Relaxed structures: P63/mmc Nb2GaC(0001) on P63mc AlN(0001)B

4 cells of Nb2GaC(0001) on 4 of AlN(0001)B, with [2-1-10] along [11-20]; the film is strained by −0.8% and −0.8% in the plane and +0.8% along its normal. The learned potential PET-MAD placed the film on the substrate, for up to three pairs of terminations. DFT then relaxed up to 6 Å on each side of the interface, with the rest of the substrate held and the rest of the film rigid, and the same atoms of each slab alone.

The interface (36 Al, 8 C, 8 Ga, 36 N and 16 Nb atoms), relaxed in r2SCAN+rVV10:
104
Lattice="6.2031 0 0 3.1016 5.3721 0 0 0 48" pbc="T T F"
N 3.1 5.369 6.583
Al 1.361 0.788 7.667
Al 4.839 0.787 7.666
Al 3.099 3.798 7.667
N 3.099 1.789 8.031
Al 6.2 3.582 8.293
N 6.2 1.818 8.5
N 4.672 4.463 8.502
N 7.728 4.463 8.501
Al 3.1 1.791 10.142
Al 6.202 1.767 10.366
Al 4.63 4.489 10.368
Al 7.775 4.49 10.367
N 1.576 0.911 10.892
N 4.624 0.911 10.892
N 3.1 3.551 10.892
N 6.202 3.581 10.909
Al 1.551 0.895 12.794
Al 4.652 0.895 12.794
Al 3.102 3.581 12.794
Al 6.203 3.581 12.794
N 3.102 1.791 13.383
N 6.203 1.791 13.383
N 4.652 4.477 13.383
N 7.754 4.477 13.383
Al 3.102 1.791 15.28
Al 6.203 1.791 15.28
Al 4.652 4.477 15.28
Al 7.754 4.477 15.28
N 1.551 0.895 15.869
N 4.652 0.895 15.869
N 3.102 3.581 15.869
N 6.203 3.581 15.869
Al 1.551 0.895 17.766
Al 4.652 0.895 17.766
Al 3.102 3.581 17.766
Al 6.203 3.581 17.766
N 3.102 1.791 18.355
N 6.203 1.791 18.355
N 4.652 4.477 18.355
N 7.754 4.477 18.355
Al 3.102 1.791 20.252
Al 6.203 1.791 20.252
Al 4.652 4.477 20.252
Al 7.754 4.477 20.252
N 1.551 0.895 20.841
N 4.652 0.895 20.841
N 3.102 3.581 20.841
N 6.203 3.581 20.841
Al 1.551 0.895 22.738
Al 4.652 0.895 22.738
Al 3.102 3.581 22.738
Al 6.203 3.581 22.738
N 3.105 1.792 23.337
N 6.2 1.792 23.338
N 4.652 4.473 23.338
N 7.754 4.477 23.336
Al 3.109 1.795 25.229
Al 6.195 1.795 25.231
Al 4.652 4.468 25.231
Al 7.752 4.476 25.228
N 1.551 0.896 25.779
N 4.651 0.889 25.833
N 3.095 3.584 25.833
N 6.207 3.584 25.834
Al 1.552 0.896 27.627
Al 4.649 0.815 27.741
Al 3.03 3.62 27.741
Al 6.275 3.623 27.744
N 3.084 1.781 28.314
N 6.22 1.777 28.308
N 4.648 4.499 28.307
Nb 0.013 0.009 29.954
Nb 3.102 0.01 29.953
Nb 1.559 2.683 29.953
Nb 4.643 2.682 30.02
C 3.137 1.813 31.245
C 6.172 1.816 31.238
C 4.657 4.439 31.238
C 7.756 4.479 31.188
Nb 1.553 0.898 32.422
Nb 4.657 0.897 32.493
Nb 3.104 3.587 32.493
Nb 6.21 3.586 32.492
Ga 0.001 0.002 34.652
Ga 3.103 0.002 34.652
Ga 1.552 2.688 34.652
Ga 4.654 2.688 34.652
Nb 1.55 0.897 36.827
Nb 4.652 0.897 36.827
Nb 3.101 3.583 36.827
Nb 6.203 3.583 36.827
C 3.1 1.792 38.066
C 6.202 1.792 38.066
C 4.651 4.478 38.066
C 7.753 4.478 38.066
Nb 3.102 0.002 39.299
Nb 6.203 0.002 39.299
Nb 4.653 2.688 39.299
Nb 7.754 2.688 39.299
Ga 1.556 0.894 41.414
Ga 4.658 0.894 41.414
Ga 3.107 3.58 41.414
Ga 6.208 3.58 41.414

The strained slab of P63/mmc Nb2GaC(0001) alone (8 C, 8 Ga and 16 Nb atoms), relaxed in r2SCAN+rVV10:
32
Lattice="6.2031 0 0 3.1016 5.3721 0 0 0 25.6" pbc="T T F"
Nb 3.102 0.004 7.105
Nb 6.204 0.004 7.105
Nb 4.653 2.69 7.105
Nb 7.755 2.69 7.105
C 3.104 1.795 8.271
C 6.205 1.795 8.271
C 4.655 4.481 8.271
C 7.756 4.481 8.271
Nb 1.555 0.901 9.52
Nb 4.657 0.901 9.52
Nb 3.106 3.587 9.52
Nb 6.208 3.587 9.52
Ga 3.098 0.001 11.707
Ga 6.199 0.001 11.707
Ga 4.648 2.687 11.707
Ga 7.75 2.687 11.707
Nb 1.545 0.896 13.881
Nb 4.646 0.896 13.881
Nb 3.096 3.582 13.881
Nb 6.197 3.582 13.881
C 3.095 1.791 15.12
C 6.197 1.791 15.12
C 4.646 4.477 15.12
C 7.747 4.477 15.12
Nb 3.096 0 16.354
Nb 6.198 0 16.354
Nb 4.647 2.686 16.354
Nb 7.748 2.686 16.354
Ga 1.551 0.892 18.468
Ga 4.652 0.892 18.468
Ga 3.101 3.578 18.468
Ga 6.203 3.578 18.468

The interface (36 Al, 8 C, 8 Ga, 36 N and 16 Nb atoms), relaxed in r2SCAN+rVV10:
104
Lattice="6.2031 0 0 3.1016 5.3721 0 0 0 48" pbc="T T F"
Al 1.517 0.88 6.956
Al 4.677 0.877 6.954
Al 3.097 3.615 6.955
N 6.198 1.747 7.209
N 3.099 1.79 7.177
N 4.606 4.501 7.211
N 7.786 4.497 7.209
Al 6.202 1.835 9.066
Al 4.692 4.454 9.066
Al 7.715 4.454 9.065
Al 3.101 1.791 9.188
N 1.55 0.896 9.678
N 4.652 0.895 9.679
N 3.101 3.581 9.678
N 6.204 3.58 9.725
Al 1.551 0.895 11.589
Al 4.652 0.895 11.589
Al 3.102 3.581 11.589
Al 6.203 3.581 11.589
N 3.102 1.791 12.178
N 6.203 1.791 12.178
N 4.652 4.477 12.178
N 7.754 4.477 12.178
Al 3.102 1.791 14.075
Al 6.203 1.791 14.075
Al 4.652 4.477 14.075
Al 7.754 4.477 14.075
N 1.551 0.895 14.664
N 4.652 0.895 14.664
N 3.102 3.581 14.664
N 6.203 3.581 14.664
Al 1.551 0.895 16.561
Al 4.652 0.895 16.561
Al 3.102 3.581 16.561
Al 6.203 3.581 16.561
N 3.102 1.791 17.149
N 6.203 1.791 17.149
N 4.652 4.477 17.149
N 7.754 4.477 17.149
Al 3.102 1.791 19.047
Al 6.203 1.791 19.047
Al 4.652 4.477 19.047
Al 7.754 4.477 19.047
N 1.551 0.895 19.635
N 4.652 0.895 19.635
N 3.102 3.581 19.635
N 6.203 3.581 19.635
Al 1.551 0.895 21.533
Al 4.652 0.895 21.533
Al 3.102 3.581 21.533
Al 6.203 3.581 21.533
N 3.102 1.791 22.121
N 6.203 1.791 22.121
N 4.652 4.477 22.121
N 7.754 4.477 22.121
Al 3.102 1.811 24.029
Al 6.203 1.791 23.969
Al 4.635 4.467 24.029
Al 7.772 4.467 24.029
N 1.538 0.903 24.579
N 4.665 0.903 24.579
N 6.203 3.567 24.579
N 3.102 3.582 24.714
Al 1.451 0.954 26.44
Al 4.753 0.954 26.44
Al 6.204 3.466 26.44
Al 3.103 3.582 26.732
N 3.102 1.698 27.093
N 4.734 4.524 27.093
N 7.674 4.524 27.093
N 6.204 1.791 27.157
Al 3.104 0.001 27.966
Nb 6.199 1.788 29.574
Nb 3.101 1.843 29.703
Nb 4.613 4.454 29.703
Nb 7.799 4.45 29.703
C 1.537 0.904 30.878
C 4.666 0.903 30.883
C 6.204 3.565 30.878
C 3.1 3.58 30.983
Nb 3.104 0.002 32.136
Nb 6.205 0.017 32.153
Nb 4.668 2.679 32.153
Nb 7.736 2.675 32.151
Ga 3.1 1.79 34.322
Ga 6.202 1.79 34.322
Ga 4.651 4.476 34.322
Ga 7.752 4.476 34.322
Nb 4.649 2.685 36.497
Nb 7.751 2.685 36.497
Nb 6.2 5.371 36.497
Nb 9.301 5.371 36.497
C 1.547 0.894 37.736
C 4.648 0.894 37.736
C 3.097 3.58 37.736
C 6.199 3.58 37.736
Nb 3.099 1.789 38.97
Nb 6.2 1.789 38.97
Nb 4.649 4.475 38.97
Nb 7.751 4.475 38.97
Ga 1.553 2.681 41.084
Ga 4.655 2.681 41.084
Ga 3.104 5.367 41.084
Ga 6.205 5.367 41.084
